Relaxed structures from a DFT study of phenol adsorbed on bare Ru(0001)

They can include metastable forms and reference structures, such as a clean host or a free molecule. Learned potentials proposed many of the starting structures, and made any amorphous part.

A slab (C6H6ORu64), relaxed in r2SCAN+rVV10 with the first 32 atoms held:
77
Lattice="10.788 0 0 -5.394 9.3427 0 0 0 27" pbc="T T F"
Ru 0 1.557 5
Ru 2.697 1.557 5
Ru 5.394 1.557 5
Ru 8.091 1.557 5
Ru -1.349 3.893 5
Ru 1.349 3.893 5
Ru 4.045 3.893 5
Ru 6.743 3.893 5
Ru -2.697 6.229 5
Ru 0 6.229 5
Ru 2.697 6.229 5
Ru 5.394 6.229 5
Ru -4.045 8.564 5
Ru -1.349 8.564 5
Ru 1.349 8.564 5
Ru 4.045 8.564 5
Ru 1.349 0.779 7.126
Ru 4.045 0.779 7.126
Ru 6.743 0.779 7.126
Ru 9.44 0.779 7.126
Ru 0 3.114 7.126
Ru 2.697 3.114 7.126
Ru 5.394 3.114 7.126
Ru 8.091 3.114 7.126
Ru -1.349 5.45 7.126
Ru 1.349 5.45 7.126
Ru 4.045 5.45 7.126
Ru 6.743 5.45 7.126
Ru -2.697 7.786 7.126
Ru 0 7.786 7.126
Ru 2.697 7.786 7.126
Ru 5.394 7.786 7.126
Ru 0.011 1.556 9.244
Ru 2.704 1.554 9.211
Ru 5.4 1.557 9.244
Ru 1.359 3.884 9.247
Ru 4.059 3.892 9.242
Ru 2.708 6.221 9.238
Ru -4.032 8.559 9.248
Ru -1.346 8.56 9.248
Ru 1.355 8.561 9.238
Ru 4.06 8.562 9.239
Ru 8.098 1.549 9.252
Ru -1.34 3.888 9.259
Ru 6.755 3.893 9.26
Ru -2.688 6.221 9.257
Ru 0.014 6.224 9.255
Ru 5.399 6.23 9.259
Ru 4.075 0.761 11.319
Ru 6.776 0.77 11.286
Ru 9.4 0.763 11.278
Ru -0.027 3.114 11.309
Ru 2.708 3.135 11.332
Ru 5.436 3.139 11.298
Ru 8.092 3.099 11.296
Ru 6.743 5.447 11.297
Ru -1.333 5.453 11.292
Ru 1.349 5.474 11.288
Ru 4.053 5.478 11.29
Ru -2.689 7.739 11.314
Ru 0.032 7.759 11.285
Ru 2.696 7.781 11.296
Ru 5.372 7.764 11.299
Ru 1.313 0.765 11.38
C 2.646 0.011 13.376
C 1.266 2.054 13.403
C 3.742 2.228 13.447
C 1.353 0.622 13.512
C 3.858 0.796 13.455
C 2.467 2.873 13.466
H 10.297 0.097 13.741
H 0.328 2.515 13.721
H 4.613 2.81 13.745
H -2.695 8.295 13.653
H 4.743 0.342 13.886
H 2.384 3.862 13.902
O -5.013 9.196 14.105

A slab (C6H6ORu64), relaxed in r2SCAN+rVV10 with the first 32 atoms held:
77
Lattice="10.788 0 0 -5.394 9.3427 0 0 0 27" pbc="T T F"
Ru 0 1.557 5
Ru 2.697 1.557 5
Ru 5.394 1.557 5
Ru 8.091 1.557 5
Ru -1.349 3.893 5
Ru 1.349 3.893 5
Ru 4.045 3.893 5
Ru 6.743 3.893 5
Ru -2.697 6.229 5
Ru 0 6.229 5
Ru 2.697 6.229 5
Ru 5.394 6.229 5
Ru -4.045 8.564 5
Ru -1.349 8.564 5
Ru 1.349 8.564 5
Ru 4.045 8.564 5
Ru 1.349 0.779 7.126
Ru 4.045 0.779 7.126
Ru 6.743 0.779 7.126
Ru 9.44 0.779 7.126
Ru 0 3.114 7.126
Ru 2.697 3.114 7.126
Ru 5.394 3.114 7.126
Ru 8.091 3.114 7.126
Ru -1.349 5.45 7.126
Ru 1.349 5.45 7.126
Ru 4.045 5.45 7.126
Ru 6.743 5.45 7.126
Ru -2.697 7.786 7.126
Ru 0 7.786 7.126
Ru 2.697 7.786 7.126
Ru 5.394 7.786 7.126
Ru 0.009 1.554 9.239
Ru 5.399 1.551 9.238
Ru 8.099 1.558 9.248
Ru -1.342 3.885 9.249
Ru 1.357 3.889 9.249
Ru 4.045 3.898 9.247
Ru 6.751 3.882 9.224
Ru -2.687 6.224 9.24
Ru 5.411 6.235 9.231
Ru -1.344 8.563 9.247
Ru 2.704 1.552 9.252
Ru 0.01 6.218 9.252
Ru 2.709 6.223 9.251
Ru -4.044 8.561 9.255
Ru 1.359 8.564 9.252
Ru 4.06 8.558 9.25
Ru 4.045 0.744 11.281
Ru 1.343 0.76 11.293
Ru 6.75 0.76 11.286
Ru 9.438 0.787 11.294
Ru -0.012 3.113 11.29
Ru 2.665 3.083 11.315
Ru 5.409 3.093 11.318
Ru 8.127 3.099 11.289
Ru -1.313 5.45 11.282
Ru 1.316 5.468 11.286
Ru -2.662 7.805 11.286
Ru 0.003 7.788 11.292
Ru 2.666 7.816 11.281
Ru 5.389 7.824 11.31
Ru 4.015 5.492 11.381
Ru 6.79 5.457 11.369
C 4.961 6.233 13.404
C 5.587 3.414 13.484
C 4.247 3.889 13.504
C 6.649 4.415 13.457
C 3.902 5.276 13.524
C 6.348 5.805 13.478
H 3.467 2.122 13.617
O 3.187 3.053 13.722
H 4.737 7.259 13.698
H 7.631 4.094 13.795
H 5.797 2.452 13.938
H 2.932 5.548 13.92
H -3.713 6.503 13.876

A slab (C6H6ORu64), relaxed in rev-vdW-DF2 with the first 32 atoms held:
77
Lattice="10.8452 0 0 -5.4226 9.3922 0 0 0 27.1431" pbc="T T F"
Ru 0 1.565 5.026
Ru 2.711 1.565 5.026
Ru 5.423 1.565 5.026
Ru 8.134 1.565 5.026
Ru -1.356 3.914 5.026
Ru 1.356 3.914 5.026
Ru 4.066 3.914 5.026
Ru 6.779 3.914 5.026
Ru -2.711 6.262 5.026
Ru 0 6.262 5.026
Ru 2.711 6.262 5.026
Ru 5.423 6.262 5.026
Ru -4.066 8.609 5.026
Ru -1.356 8.609 5.026
Ru 1.356 8.609 5.026
Ru 4.066 8.609 5.026
Ru 1.356 0.783 7.164
Ru 4.066 0.783 7.164
Ru 6.779 0.783 7.164
Ru 9.49 0.783 7.164
Ru 0 3.131 7.164
Ru 2.711 3.131 7.164
Ru 5.423 3.131 7.164
Ru 8.134 3.131 7.164
Ru -1.356 5.479 7.164
Ru 1.356 5.479 7.164
Ru 4.066 5.479 7.164
Ru 6.779 5.479 7.164
Ru -2.711 7.827 7.164
Ru 0 7.827 7.164
Ru 2.711 7.827 7.164
Ru 5.423 7.827 7.164
Ru 0.007 1.565 9.3
Ru 2.725 1.565 9.309
Ru 5.429 1.561 9.307
Ru 8.141 1.562 9.291
Ru -1.344 3.906 9.281
Ru 1.361 3.912 9.299
Ru 4.076 3.912 9.306
Ru 6.792 3.912 9.299
Ru -2.705 6.263 9.288
Ru 0.012 6.261 9.285
Ru 2.725 6.259 9.295
Ru 5.427 6.257 9.293
Ru -4.063 8.602 9.298
Ru -1.349 8.602 9.3
Ru 1.364 8.611 9.292
Ru 4.073 8.605 9.273
Ru 0.011 3.177 11.349
Ru 8.134 3.162 11.345
Ru 6.813 5.455 11.345
Ru -2.671 7.808 11.348
Ru -0.03 7.812 11.346
Ru 1.406 0.798 11.367
Ru 4.089 0.771 11.353
Ru 6.751 0.797 11.367
Ru 9.49 0.819 11.386
Ru 5.44 3.133 11.355
Ru 2.715 3.15 11.357
Ru 4.076 5.437 11.37
Ru -1.348 5.475 11.356
Ru 1.338 5.453 11.351
Ru 2.687 7.816 11.405
Ru 5.457 7.802 11.399
C 10.658 0.008 13.546
C 4.18 7.176 13.496
C 2.777 9.216 13.488
C 9.386 0.661 13.552
C 2.877 7.787 13.565
C 5.385 7.971 13.557
H 0.789 1.689 13.708
H 7.247 0.291 13.773
O 0.974 0.718 13.771
H 4.263 6.117 13.778
H 9.304 1.658 13.991
H 2.039 7.208 13.959
H 6.298 7.557 13.989

A slab (C6H6ORu64), relaxed in vdW-DF2 with the first 32 atoms held:
77
Lattice="11.1785 0 0 -5.5893 9.6809 0 0 0 27.9774" pbc="T T F"
Ru 0 1.613 5.181
Ru 2.795 1.613 5.181
Ru 5.589 1.613 5.181
Ru 8.384 1.613 5.181
Ru -1.398 4.034 5.181
Ru 1.398 4.034 5.181
Ru 4.191 4.034 5.181
Ru 6.987 4.034 5.181
Ru -2.795 6.455 5.181
Ru 0 6.455 5.181
Ru 2.795 6.455 5.181
Ru 5.589 6.455 5.181
Ru -4.191 8.874 5.181
Ru -1.398 8.874 5.181
Ru 1.398 8.874 5.181
Ru 4.191 8.874 5.181
Ru 1.398 0.807 7.384
Ru 4.191 0.807 7.384
Ru 6.987 0.807 7.384
Ru 9.782 0.807 7.384
Ru 0 3.227 7.384
Ru 2.795 3.227 7.384
Ru 5.589 3.227 7.384
Ru 8.384 3.227 7.384
Ru -1.398 5.647 7.384
Ru 1.398 5.647 7.384
Ru 4.191 5.647 7.384
Ru 6.987 5.647 7.384
Ru -2.795 8.068 7.384
Ru 0 8.068 7.384
Ru 2.795 8.068 7.384
Ru 5.589 8.068 7.384
Ru 0 1.609 9.592
Ru 2.804 1.611 9.588
Ru 5.594 1.61 9.585
Ru 8.395 1.608 9.582
Ru -1.388 4.028 9.565
Ru 1.401 4.032 9.581
Ru 4.2 4.032 9.584
Ru 6.998 4.032 9.58
Ru -2.789 6.454 9.572
Ru 0.01 6.453 9.567
Ru 2.806 6.457 9.587
Ru 5.594 6.456 9.583
Ru -4.194 8.864 9.591
Ru -1.391 8.867 9.582
Ru 1.409 8.871 9.583
Ru 4.198 8.868 9.576
Ru 1.454 0.832 11.694
Ru 4.207 0.793 11.697
Ru 6.941 0.831 11.691
Ru 2.794 3.24 11.7
Ru 5.606 3.229 11.699
Ru 0.012 3.266 11.697
Ru 8.382 3.258 11.691
Ru -1.391 5.644 11.704
Ru 1.378 5.621 11.695
Ru 4.199 5.586 11.695
Ru 7.019 5.625 11.691
Ru -2.756 8.049 11.693
Ru -0.03 8.054 11.692
Ru 9.78 0.846 11.75
Ru 5.633 8.045 11.77
Ru 2.768 8.054 11.765
C 9.668 0.612 14.127
C 4.347 7.443 14.116
C 3.041 8.028 14.12
C 5.521 8.258 14.14
C 2.916 9.443 14.106
C 5.358 9.677 14.21
H 7.539 0.211 14.299
H 4.448 6.381 14.307
H 9.557 1.641 14.44
H 0.738 1.677 14.384
H 2.19 7.417 14.388
H 6.47 7.84 14.447
O 0.911 0.717 14.469
